Relaxed structures from a DFT study of SiH3 adsorbed on Si-terminated IrSi(011) (axes b < a < c) precovered with 3.2 (Cp) per nm²

They can include metastable forms and reference structures, such as a clean host or a free molecule. Learned potentials proposed many of the starting structures, and made any amorphous part.

A slab (C25H28Ir48Si49), relaxed in rev-vdW-DF2 with the first 48 atoms held:
150
Lattice="13.176 0 0 -5.5698 11.9409 0 0 0 25" pbc="T T F"
Si 6.923 2.416 6
Si -0.296 2.818 6
Si 2.237 5.401 6
Si 8.194 5.803 6
Si -2.449 8.386 6
Si 3.507 8.788 6
Si 6.04 11.371 6
Si -1.179 11.774 6
Ir 0.398 0.6 6.788
Ir 4.62 2.107 6.788
Ir 8.888 3.585 6.788
Ir -0.066 5.092 6.788
Ir 4.201 6.571 6.788
Ir 8.423 8.078 6.788
Ir -0.485 9.556 6.788
Ir 3.737 11.063 6.788
Ir 6.696 0.194 7.05
Ir 10.963 1.672 7.05
Ir 2.009 3.179 7.05
Ir 6.277 4.657 7.05
Ir -2.677 6.164 7.05
Ir 1.59 7.643 7.05
Ir 5.812 9.15 7.05
Ir -3.096 10.628 7.05
Si 2.703 0.961 7.837
Si 8.66 1.364 7.837
Si 11.193 3.947 7.837
Si 3.973 4.349 7.837
Si 6.506 6.932 7.837
Si -0.713 7.334 7.837
Si 1.82 9.917 7.837
Si 7.777 10.319 7.837
Si 12.434 0.724 8.916
Si 5.215 1.126 8.916
Si 7.747 3.709 8.916
Si 0.528 4.111 8.916
Si 3.061 6.694 8.916
Si 9.018 7.096 8.916
Si -1.625 9.68 8.916
Si 4.331 10.082 8.916
Ir 10.131 0.415 9.704
Ir 1.222 1.894 9.704
Ir 5.444 3.401 9.704
Ir 9.712 4.879 9.704
Ir 0.758 6.386 9.704
Ir 5.025 7.864 9.704
Ir -3.929 9.371 9.704
Ir 0.339 10.849 9.704
Ir 7.518 1.493 9.932
Ir -1.379 2.957 9.895
Ir 2.813 4.482 9.879
Ir 7.108 5.944 9.919
Ir -1.864 7.472 9.89
Ir 2.428 8.941 9.886
Ir 6.619 10.44 9.926
Ir -2.261 11.916 9.929
Si 3.48 2.292 10.667
Si 9.526 2.632 10.696
Si -1.192 5.256 10.697
Si 4.816 5.622 10.688
Si 7.312 8.241 10.662
Si 0.134 8.601 10.693
Si 2.648 11.207 10.744
Si -4.55 11.593 10.7
Si 0.052 2.03 11.905
Si 6.032 2.439 11.869
Si 8.586 5.049 11.906
Si 1.333 5.425 11.911
Si 3.881 8.02 11.862
Si -3.318 8.41 11.893
Si -0.793 10.958 11.87
Si 5.129 11.395 11.869
Ir 6.744 0.213 12.534
Ir 10.901 1.769 12.538
Ir 2.079 3.183 12.485
Ir -2.568 6.189 12.492
Ir 1.568 7.75 12.461
Ir 4.098 1.239 12.623
Ir 6.255 4.731 12.552
Ir -3.098 10.702 12.575
Ir 8.308 2.795 12.655
Ir -0.584 4.231 12.697
Ir 3.612 5.761 12.654
Ir 7.904 7.243 12.659
Ir -1.039 8.711 12.711
Ir 5.856 9.176 12.663
Ir 7.418 11.722 12.664
Ir 3.22 10.217 12.92
Si 1.771 0.992 13.543
Si 4.268 3.525 13.524
Si 9.001 0.642 13.629
Si 10.281 3.941 13.604
Si -0.349 6.505 13.601
Si 5.577 6.902 13.555
Si 8.145 9.5 13.556
Si 0.887 9.887 13.605
H 3.11 9.723 14.562
C 6.608 0.284 14.714
Si 4.882 9.823 14.688
C 6.212 4.709 14.761
C -3.115 10.722 14.773
H 5.82 1.013 14.946
H 7.21 4.363 15.053
H -2.117 10.376 15.068
C 2.119 0.206 15.287
C 7.977 0.69 15.31
C 5.066 3.805 15.259
C 5.886 6.13 15.294
H 1.209 7.148 15.278
C -4.248 9.809 15.294
C 0.726 10.825 15.3
H 5.259 11.129 15.315
C 10.39 4.176 15.523
C 0.272 6.582 15.459
H -1.746 4.555 15.569
H 2.974 0.731 15.749
H 8.024 1.736 15.652
H 5.4 2.854 15.708
H 1.186 4.514 15.718
H 9.285 6.16 15.685
H -3.899 8.858 15.732
H -0.307 10.723 15.672
H 6.745 6.63 15.777
H 4.808 8.844 15.822
C 9.418 5.152 16.08
C 0.531 5.282 16.128
C 0.946 0.016 16.185
C 4.252 4.669 16.158
C 4.694 5.941 16.17
H -1.074 8.28 16.187
C 8.128 10.677 16.201
H 10.824 2.064 16.255
C 10.238 2.976 16.38
C -0.672 7.284 16.369
C 1.751 10.629 16.358
C 2.66 11.631 16.376
H 0.478 0.838 16.732
H 3.375 4.311 16.699
H 4.224 6.757 16.721
H 7.273 10.312 16.774
H 1.75 9.771 17.035
C 8.766 4.572 17.128
H 3.498 11.7 17.072
C 9.28 3.226 17.318
C -0.191 5.235 17.285
C -0.943 6.47 17.429
H 7.984 5.032 17.733
H -0.231 4.4 17.984
H 8.941 2.537 18.093
H -1.621 6.692 18.252

A slab (C25H28Ir48Si49), relaxed in rev-vdW-DF2 with the first 48 atoms held:
150
Lattice="13.176 0 0 -5.5698 11.9409 0 0 0 25" pbc="T T F"
Si 6.923 2.416 6
Si -0.296 2.818 6
Si 2.237 5.401 6
Si 8.194 5.803 6
Si -2.449 8.386 6
Si 3.507 8.788 6
Si 6.04 11.371 6
Si -1.179 11.774 6
Ir 0.398 0.6 6.788
Ir 4.62 2.107 6.788
Ir 8.888 3.585 6.788
Ir -0.066 5.092 6.788
Ir 4.201 6.571 6.788
Ir 8.423 8.078 6.788
Ir -0.485 9.556 6.788
Ir 3.737 11.063 6.788
Ir 6.696 0.194 7.05
Ir 10.963 1.672 7.05
Ir 2.009 3.179 7.05
Ir 6.277 4.657 7.05
Ir -2.677 6.164 7.05
Ir 1.59 7.643 7.05
Ir 5.812 9.15 7.05
Ir -3.096 10.628 7.05
Si 2.703 0.961 7.837
Si 8.66 1.364 7.837
Si 11.193 3.947 7.837
Si 3.973 4.349 7.837
Si 6.506 6.932 7.837
Si -0.713 7.334 7.837
Si 1.82 9.917 7.837
Si 7.777 10.319 7.837
Si 12.434 0.724 8.916
Si 5.215 1.126 8.916
Si 7.747 3.709 8.916
Si 0.528 4.111 8.916
Si 3.061 6.694 8.916
Si 9.018 7.096 8.916
Si -1.625 9.68 8.916
Si 4.331 10.082 8.916
Ir 10.131 0.415 9.704
Ir 1.222 1.894 9.704
Ir 5.444 3.401 9.704
Ir 9.712 4.879 9.704
Ir 0.758 6.386 9.704
Ir 5.025 7.864 9.704
Ir -3.929 9.371 9.704
Ir 0.339 10.849 9.704
Ir 7.516 1.491 9.923
Ir -1.377 2.953 9.884
Ir 2.814 4.485 9.881
Ir 7.108 5.945 9.919
Ir -1.856 7.482 9.891
Ir 2.42 8.935 9.906
Ir 6.619 10.438 9.928
Ir -2.261 11.915 9.932
Si 3.477 2.294 10.667
Si 9.524 2.635 10.674
Si -1.196 5.264 10.671
Si 4.814 5.628 10.688
Si 7.312 8.242 10.666
Si 0.136 8.595 10.749
Si -4.548 11.588 10.702
Si 2.651 11.201 10.752
Si 0.062 2.014 11.898
Si 6.025 2.447 11.86
Si 8.581 5.06 11.898
Si 1.334 5.441 11.896
Si 3.865 8.037 11.872
Si -3.301 8.419 11.898
Si -0.79 10.957 11.876
Si 5.135 11.388 11.867
Ir 6.74 0.23 12.51
Ir 10.902 1.766 12.507
Ir 2.075 3.191 12.486
Ir 6.255 4.734 12.538
Ir -2.571 6.192 12.47
Ir 4.094 1.246 12.623
Ir 8.311 2.808 12.627
Ir -0.59 4.208 12.643
Ir 1.563 7.758 12.555
Ir -3.091 10.706 12.587
Ir 3.615 5.768 12.658
Ir 7.906 7.253 12.661
Ir 5.849 9.178 12.681
Ir 7.423 11.718 12.67
Ir -1.022 8.733 12.782
Ir 3.214 10.247 12.955
Si 4.261 3.535 13.528
Si 9.021 0.667 13.599
Si 1.774 0.997 13.551
Si 10.29 3.935 13.581
Si -0.38 6.472 13.567
Si 5.576 6.901 13.564
Si 8.149 9.503 13.564
Si 0.889 9.944 13.687
H 3.1 9.79 14.608
C 6.618 0.408 14.668
C 6.24 4.695 14.735
Si 4.879 9.831 14.71
C -3.105 10.721 14.783
H 5.832 1.147 14.873
H 7.233 4.329 15.018
H -2.11 10.367 15.081
C 7.986 0.85 15.241
H 2.326 6.042 15.174
C 2.129 0.206 15.294
C 5.09 3.804 15.255
C 5.951 6.114 15.292
C -4.242 9.81 15.302
C 0.727 10.99 15.337
C 0.072 6.124 15.449
H 5.273 11.123 15.356
H 8.03 1.92 15.504
C 10.363 4.169 15.513
H -1.804 4.608 15.563
H -0.083 5.048 15.6
C 1.467 6.576 15.576
H 5.426 2.842 15.676
H 9.145 6.088 15.653
H 6.838 6.613 15.721
H -3.894 8.858 15.74
H -0.318 10.91 15.68
H 2.984 0.733 15.752
H 4.786 8.839 15.835
C 9.352 5.104 16.075
C 0.959 0.017 16.196
C 4.35 4.66 16.222
C 4.825 5.919 16.247
C -0.713 7.086 16.245
C 8.137 10.679 16.211
H 10.912 2.09 16.269
C 1.486 7.729 16.319
C 10.287 2.975 16.393
H -1.79 7.032 16.395
C 1.719 10.904 16.446
C 2.641 11.888 16.391
H 2.38 8.302 16.554
H 0.494 0.839 16.745
C 0.139 8.047 16.724
H 3.5 4.301 16.807
H 7.283 10.316 16.786
H 4.417 6.725 16.858
H 9.026 0.077 17.104
C 8.754 4.511 17.146
H 1.685 10.16 17.238
C 9.341 3.197 17.348
H -0.162 8.911 17.315
H 7.956 4.938 17.754
H 9.052 2.507 18.141

A slab (C25H28Ir48Si49), relaxed in rev-vdW-DF2 with the first 48 atoms held:
150
Lattice="13.176 0 0 -5.5698 11.9409 0 0 0 25" pbc="T T F"
Si 6.923 2.416 6
Si -0.296 2.818 6
Si 2.237 5.401 6
Si 8.194 5.803 6
Si -2.449 8.386 6
Si 3.507 8.788 6
Si 6.04 11.371 6
Si -1.179 11.774 6
Ir 0.398 0.6 6.788
Ir 4.62 2.107 6.788
Ir 8.888 3.585 6.788
Ir -0.066 5.092 6.788
Ir 4.201 6.571 6.788
Ir 8.423 8.078 6.788
Ir -0.485 9.556 6.788
Ir 3.737 11.063 6.788
Ir 6.696 0.194 7.05
Ir 10.963 1.672 7.05
Ir 2.009 3.179 7.05
Ir 6.277 4.657 7.05
Ir -2.677 6.164 7.05
Ir 1.59 7.643 7.05
Ir 5.812 9.15 7.05
Ir -3.096 10.628 7.05
Si 2.703 0.961 7.837
Si 8.66 1.364 7.837
Si 11.193 3.947 7.837
Si 3.973 4.349 7.837
Si 6.506 6.932 7.837
Si -0.713 7.334 7.837
Si 1.82 9.917 7.837
Si 7.777 10.319 7.837
Si 12.434 0.724 8.916
Si 5.215 1.126 8.916
Si 7.747 3.709 8.916
Si 0.528 4.111 8.916
Si 3.061 6.694 8.916
Si 9.018 7.096 8.916
Si -1.625 9.68 8.916
Si 4.331 10.082 8.916
Ir 10.131 0.415 9.704
Ir 1.222 1.894 9.704
Ir 5.444 3.401 9.704
Ir 9.712 4.879 9.704
Ir 0.758 6.386 9.704
Ir 5.025 7.864 9.704
Ir -3.929 9.371 9.704
Ir 0.339 10.849 9.704
Ir 7.508 1.488 9.882
Ir -1.376 2.962 9.924
Ir 2.814 4.485 9.881
Ir 7.106 5.949 9.916
Ir -1.862 7.481 9.891
Ir 2.427 8.946 9.907
Ir 6.616 10.441 9.937
Ir -2.262 11.917 9.925
Si 3.479 2.293 10.676
Si 9.512 2.631 10.678
Si -1.2 5.282 10.673
Si 4.806 5.629 10.692
Si 7.306 8.244 10.671
Si 0.142 8.595 10.726
Si -4.547 11.588 10.7
Si 2.641 11.203 10.75
Si 0.078 2.022 11.887
Si 6.035 2.417 11.869
Si 8.586 5.061 11.876
Si 1.354 5.457 11.91
Si 3.849 8.015 11.866
Si -3.32 8.427 11.903
Si -0.789 10.964 11.884
Si 5.114 11.381 11.896
Ir 6.8 0.214 12.465
Ir 2.098 3.197 12.492
Ir 6.272 4.712 12.499
Ir -2.567 6.205 12.509
Ir 1.552 7.763 12.543
Ir 4.111 1.228 12.63
Ir 10.931 1.738 12.561
Ir 8.321 2.8 12.637
Ir -0.565 4.231 12.623
Ir -3.104 10.714 12.584
Ir 3.631 5.754 12.687
Ir 7.904 7.252 12.665
Ir -1.042 8.725 12.732
Ir 5.827 9.149 12.676
Ir 7.42 11.713 12.659
Ir 3.198 10.224 12.995
Si 1.782 0.999 13.543
Si 4.297 3.51 13.528
Si 10.3 4.003 13.499
Si 8.947 0.66 13.602
Si -0.355 6.482 13.617
Si 5.592 6.845 13.593
Si 8.123 9.515 13.566
Si 0.824 9.992 13.671
H 2.968 9.901 14.645
C 6.348 4.621 14.692
Si 4.69 9.38 14.719
C 10.908 1.813 14.776
C -3.145 10.745 14.78
H 7.348 4.242 14.944
H 11.875 1.379 15.063
H -2.154 10.4 15.077
C 10.714 3.268 15.232
C 5.218 3.709 15.22
C 2.103 0.232 15.294
C 9.695 1.048 15.342
H 1.944 5.01 15.282
C 6.066 6.022 15.291
C -4.28 9.839 15.306
H -0.316 11.338 15.285
H 5.564 2.712 15.545
C 0.1 6.331 15.499
H 4.245 8.16 15.464
C 0.38 10.511 15.523
H -1.548 3.756 15.595
H 0.627 7.295 15.639
H 6.97 6.524 15.683
H 2.966 0.746 15.754
C 1.015 5.199 15.816
H -3.933 8.891 15.752
H 5.22 10.306 15.761
H 9.965 0.113 15.856
H 2.19 11.776 16.023
H -1.104 8.871 16.074
C 0.935 0.05 16.2
C 8.983 2.032 16.21
C 9.567 3.246 16.17
C 8.105 10.716 16.215
C 4.535 4.519 16.264
C 4.996 5.784 16.303
C -0.204 9.419 16.344
C 1.55 10.953 16.314
C -1.002 6.187 16.49
H -1.87 6.842 16.551
H 9.22 4.131 16.708
H 0.487 0.871 16.764
H 8.094 1.79 16.794
H 7.255 10.358 16.798
H 3.73 4.132 16.89
C 0.517 4.51 16.88
H 4.619 6.559 16.971
C -0.73 5.128 17.302
H 0.973 3.64 17.354
C 0.58 9.209 17.436
C 1.673 10.166 17.419
H -1.352 4.778 18.127
H 0.428 8.438 18.192
H 2.455 10.238 18.175
